Relaxed crystal structures

BaCaSi2 (Pmmn), relaxed in PBE:
{"group": "Pmmn", "origin": 2, "cell": {"a": 4.742, "b": 4.031, "c": 11.536}, "sites": [["Ba", "2a", 0.25, 0.25, 0.1172], ["Si", "2a", 0.25, 0.25, 0.787], ["Si", "2b", 0.25, 0.75, 0.6636], ["Ca", "2b", 0.25, 0.75, 0.396]]}

BaCaSn2 (Pmmn), relaxed in PBE:
{"group": "Pmmn", "origin": 2, "cell": {"a": 5.069, "b": 4.58, "c": 12.194}, "sites": [["Ba", "2a", 0.25, 0.25, 0.1178], ["Sn", "2a", 0.25, 0.25, 0.8075], ["Sn", "2b", 0.25, 0.75, 0.652], ["Ca", "2b", 0.25, 0.75, 0.3874]]}

Ba2GeSi (Pmmn), relaxed in PBE:
{"group": "Pmmn", "origin": 2, "cell": {"a": 5.056, "b": 4.246, "c": 12.139}, "sites": [["Ba", "2a", 0.25, 0.25, 0.1108], ["Si", "2a", 0.25, 0.25, 0.8113], ["Ge", "2b", 0.25, 0.75, 0.689], ["Ba", "2b", 0.25, 0.75, 0.3859]]}

BaCaMg2Si2 (P4/nmm), relaxed in PBE:
{"group": "P4/nmm", "origin": 2, "cell": {"a": 4.516, "c": 15.256}, "sites": [["Ba", "2c", 0.25, 0.25, 0.086], ["Si", "2c", 0.25, 0.25, 0.8433], ["Mg", "4f", 0.75, 0.25, 0.2648], ["Si", "2c", 0.25, 0.25, 0.373], ["Ca", "2c", 0.25, 0.25, 0.5727]]}

CsBa3Si4 (P21/m), relaxed in PBE:
{"group": "P2_1/m", "cell": {"a": 8.158, "b": 5.084, "c": 12.946, "beta": 90.54}, "sites": [["Cs", "2e", 0.1196, 0.25, 0.0946], ["Ba", "2e", 0.6194, 0.25, 0.1316], ["Si", "2e", 0.3769, 0.75, 0.2123], ["Si", "2e", 0.8656, 0.75, 0.2154], ["Si", "2e", 0.1228, 0.75, 0.3171], ["Si", "2e", 0.6224, 0.75, 0.3237], ["Ba", "2e", 0.3684, 0.25, 0.394], ["Ba", "2e", 0.8792, 0.25, 0.3942]]}

BaCa2Mg3Si3 (P4/nmm), relaxed in PBE:
{"group": "P4/nmm", "origin": 2, "cell": {"a": 4.47, "c": 22.605}, "sites": [["Ba", "2c", 0.25, 0.25, 0.0583], ["Si", "2c", 0.25, 0.25, 0.8932], ["Mg", "4f", 0.75, 0.25, 0.1803], ["Si", "2c", 0.25, 0.25, 0.2542], ["Ca", "2c", 0.25, 0.25, 0.7092], ["Ca", "2c", 0.25, 0.25, 0.3896], ["Si", "2c", 0.25, 0.25, 0.5738], ["Mg", "2b", 0.75, 0.25, 0.5]]}

LiBa2MgSi2 (P-4m2), relaxed in PBE:
{"group": "P-4m2", "cell": {"a": 4.67, "c": 7.727}, "sites": [["Mg", "1a", 0, 0, 0], ["Li", "1b", 0.5, 0.5, 0], ["Si", "2g", 0, 0.5, 0.2001], ["Ba", "2g", 0, 0.5, 0.6711]]}
